Relaxed structures from a DFT study of these cases:
- an antiparallel bilayer of PtSe2 in AbC AcB stacking; under a vertical pressure of 8 GPa, sites lettered from the bottom, anions in capitals
- an antiparallel bilayer of PtSe2 midway between AbC AcB and AbC BaC stacking; under a vertical pressure of 8 GPa, sites lettered from the bottom, anions in capitals
- an antiparallel bilayer of PtSe2 in AbC CbA stacking; under a vertical pressure of 8 GPa, sites lettered from the bottom, anions in capitals
- an antiparallel bilayer of PtSe2 sliding from AbC AcB to AbC BaC stacking; under a vertical pressure of 8 GPa, sites lettered from the bottom, anions in capitals
- an antiparallel bilayer of PtSe2 with its upper layer shifted 1/6 of the cell's long diagonal from AbC CbA stacking; under a vertical pressure of 8 GPa, sites lettered from the bottom, anions in capitals
- an antiparallel bilayer of PtSe2 with its upper layer shifted 5/12 of the cell's long diagonal from AbC CbA stacking; under a vertical pressure of 8 GPa, sites lettered from the bottom, anions in capitals

They can include metastable forms, forms that only their symmetry keeps from distorting, and reference structures, such as a clean host or a free molecule. Many lattices were held, and may come from another functional.

A free-standing sheet (2 Pt and 4 Se atoms), relaxed in r2SCAN+rVV10 under a vertical pressure of 8 GPa:
6
Lattice="3.1932 -1.8436 0 3.1932 1.8436 0 0 0 23" pbc="T T F"
Se 0 0 7.338
Pt 2.129 0 8.622
Se 4.258 0 9.913
Se 4.258 0 13.087
Pt 2.129 0 14.378
Se 0 0 15.662

A free-standing sheet (2 Pt and 4 Se atoms), relaxed in r2SCAN+rVV10 with the layers' lateral shift held under a vertical pressure of 8 GPa:
6
Lattice="3.1932 -1.8436 0 3.1932 1.8436 0 0 0 23" pbc="T T F"
Se 0.008 0 7.538
Pt 2.143 0 8.825
Se 4.236 0 10.111
Se 5.344 0 12.888
Pt 3.183 0 14.176
Se 1.052 0 15.463

A free-standing sheet (2 Pt and 4 Se atoms), relaxed in r2SCAN+rVV10 under a vertical pressure of 8 GPa:
6
Lattice="3.1932 -1.8436 0 3.1932 1.8436 0 0 0 23" pbc="T T F"
Se 0 0 7.729
Pt 2.129 0 9.016
Se 4.258 0 10.296
Se 0 0 12.694
Pt 4.258 0 13.99
Se 2.129 0 15.275

A free-standing sheet (2 Pt and 4 Se atoms), relaxed in r2SCAN+rVV10 with the layers' lateral shift held under a vertical pressure of 8 GPa:
6
Lattice="3.1932 -1.8436 0 3.1932 1.8436 0 0 0 23" pbc="T T F"
Se 0 0 7.704
Pt 2.123 0 8.992
Se 4.263 0 10.274
Se 0.526 0 12.72
Pt 4.79 0 14.012
Se 2.667 0 15.299

A free-standing sheet (2 Pt and 4 Se atoms), relaxed in r2SCAN+rVV10 with the layers' lateral shift held under a vertical pressure of 8 GPa:
6
Lattice="3.1932 -1.8436 0 3.1932 1.8436 0 0 0 23" pbc="T T F"
Se 0.005 0 7.681
Pt 2.124 0 8.968
Se 4.257 0 10.255
Se 1.064 0 12.745
Pt 5.318 0 14.032
Se 3.198 0 15.319

A free-standing sheet (2 Pt and 4 Se atoms), relaxed in rev-vdW-DF2 under a vertical pressure of 8 GPa:
6
Lattice="3.2153 -1.8564 0 3.2153 1.8564 0 0 0 23" pbc="T T F"
Se 0 0 7.369
Pt 2.144 0 8.654
Se 4.287 0 9.946
Se 4.287 0 13.054
Pt 2.144 0 14.346
Se 0 0 15.631

A free-standing sheet (2 Pt and 4 Se atoms), relaxed in rev-vdW-DF2 with the layers' lateral shift held under a vertical pressure of 8 GPa:
6
Lattice="3.2153 -1.8564 0 3.2153 1.8564 0 0 0 23" pbc="T T F"
Se 0.008 0 7.582
Pt 2.159 0 8.87
Se 4.264 0 10.156
Se 5.385 0 12.842
Pt 3.204 0 14.131
Se 1.057 0 15.419

A free-standing sheet (2 Pt and 4 Se atoms), relaxed in rev-vdW-DF2 under a vertical pressure of 8 GPa:
6
Lattice="3.2153 -1.8564 0 3.2153 1.8564 0 0 0 23" pbc="T T F"
Se 0 0 7.771
Pt 2.144 0 9.056
Se 4.287 0 10.341
Se 0 0 12.647
Pt 4.287 0 13.949
Se 2.144 0 15.235

A free-standing sheet (2 Pt and 4 Se atoms), relaxed in rev-vdW-DF2 with the layers' lateral shift held under a vertical pressure of 8 GPa:
6
Lattice="3.2153 -1.8564 0 3.2153 1.8564 0 0 0 23" pbc="T T F"
Se 0.001 0 7.744
Pt 2.137 0 9.031
Se 4.292 0 10.317
Se 0.527 0 12.676
Pt 4.823 0 13.973
Se 2.688 0 15.259

A free-standing sheet (2 Pt and 4 Se atoms), relaxed in rev-vdW-DF2 with the layers' lateral shift held under a vertical pressure of 8 GPa:
6
Lattice="3.2153 -1.8564 0 3.2153 1.8564 0 0 0 23" pbc="T T F"
Se 0.007 0 7.719
Pt 2.139 0 9.007
Se 4.285 0 10.297
Se 1.069 0 12.703
Pt 5.355 0 13.993
Se 3.222 0 15.281

A free-standing sheet (2 Pt and 4 Se atoms), relaxed in optB86b-vdW under a vertical pressure of 8 GPa:
6
Lattice="3.2127 -1.8549 0 3.2127 1.8549 0 0 0 23" pbc="T T F"
Se 0 0 7.366
Pt 2.142 0 8.653
Se 4.284 0 9.945
Se 4.284 0 13.055
Pt 2.142 0 14.347
Se 0 0 15.634

A free-standing sheet (2 Pt and 4 Se atoms), relaxed in optB86b-vdW with the layers' lateral shift held under a vertical pressure of 8 GPa:
6
Lattice="3.2127 -1.8549 0 3.2127 1.8549 0 0 0 23" pbc="T T F"
Se 0.008 0 7.578
Pt 2.157 0 8.867
Se 4.26 0 10.154
Se 5.38 0 12.844
Pt 3.201 0 14.134
Se 1.057 0 15.423

A free-standing sheet (2 Pt and 4 Se atoms), relaxed in optB86b-vdW under a vertical pressure of 8 GPa:
6
Lattice="3.2127 -1.8549 0 3.2127 1.8549 0 0 0 23" pbc="T T F"
Se 0 0 7.768
Pt 2.142 0 9.054
Se 4.284 0 10.34
Se 0 0 12.649
Pt 4.284 0 13.951
Se 2.142 0 15.238

A free-standing sheet (2 Pt and 4 Se atoms), relaxed in optB86b-vdW with the layers' lateral shift held under a vertical pressure of 8 GPa:
6
Lattice="3.2127 -1.8549 0 3.2127 1.8549 0 0 0 23" pbc="T T F"
Se 0.001 0 7.741
Pt 2.136 0 9.029
Se 4.289 0 10.316
Se 0.527 0 12.677
Pt 4.819 0 13.975
Se 2.685 0 15.263

A free-standing sheet (2 Pt and 4 Se atoms), relaxed in optB86b-vdW with the layers' lateral shift held under a vertical pressure of 8 GPa:
6
Lattice="3.2127 -1.8549 0 3.2127 1.8549 0 0 0 23" pbc="T T F"
Se 0.007 0 7.716
Pt 2.138 0 9.005
Se 4.281 0 10.296
Se 1.069 0 12.704
Pt 5.35 0 13.995
Se 3.219 0 15.284

A free-standing sheet (2 Pt and 4 Se atoms), relaxed in LDA under a vertical pressure of 8 GPa:
6
Lattice="3.1857 -1.8393 0 3.1857 1.8393 0 0 0 23" pbc="T T F"
Se 0 0 7.446
Pt 2.124 0 8.701
Se 4.248 0 9.962
Se 4.248 0 13.038
Pt 2.124 0 14.299
Se 0 0 15.554

A free-standing sheet (2 Pt and 4 Se atoms), relaxed in LDA with the layers' lateral shift held under a vertical pressure of 8 GPa:
6
Lattice="3.1857 -1.8393 0 3.1857 1.8393 0 0 0 23" pbc="T T F"
Se 0.007 0 7.674
Pt 2.139 0 8.932
Se 4.225 0 10.188
Se 5.335 0 12.809
Pt 3.174 0 14.069
Se 1.048 0 15.328

A free-standing sheet (2 Pt and 4 Se atoms), relaxed in LDA under a vertical pressure of 8 GPa:
6
Lattice="3.1857 -1.8393 0 3.1857 1.8393 0 0 0 23" pbc="T T F"
Se 0 0 7.859
Pt 2.124 0 9.114
Se 4.248 0 10.373
Se 0 0 12.616
Pt 4.248 0 13.892
Se 2.124 0 15.147

A free-standing sheet (2 Pt and 4 Se atoms), relaxed in LDA with the layers' lateral shift held under a vertical pressure of 8 GPa:
6
Lattice="3.1857 -1.8393 0 3.1857 1.8393 0 0 0 23" pbc="T T F"
Se 0.001 0 7.833
Pt 2.118 0 9.089
Se 4.253 0 10.348
Se 0.523 0 12.644
Pt 4.779 0 13.914
Se 2.663 0 15.171

A free-standing sheet (2 Pt and 4 Se atoms), relaxed in LDA with the layers' lateral shift held under a vertical pressure of 8 GPa:
6
Lattice="3.1857 -1.8393 0 3.1857 1.8393 0 0 0 23" pbc="T T F"
Se 0.007 0 7.808
Pt 2.12 0 9.066
Se 4.245 0 10.329
Se 1.059 0 12.671
Pt 5.305 0 13.934
Se 3.193 0 15.192

A free-standing sheet (2 Pt and 4 Se atoms), relaxed in r2SCAN+rVV10 with the layers' lateral shift held under a vertical pressure of 8 GPa:
6
Lattice="3.1932 -1.8436 0 3.1932 1.8436 0 0 0 23" pbc="T T F"
Se 3.197 1.834 7.626
Pt 2.125 -0.01 8.914
Se 4.257 0.019 10.2
Se 1.064 0.442 12.8
Pt 5.318 0.471 14.086
Se 3.197 0.47 15.374
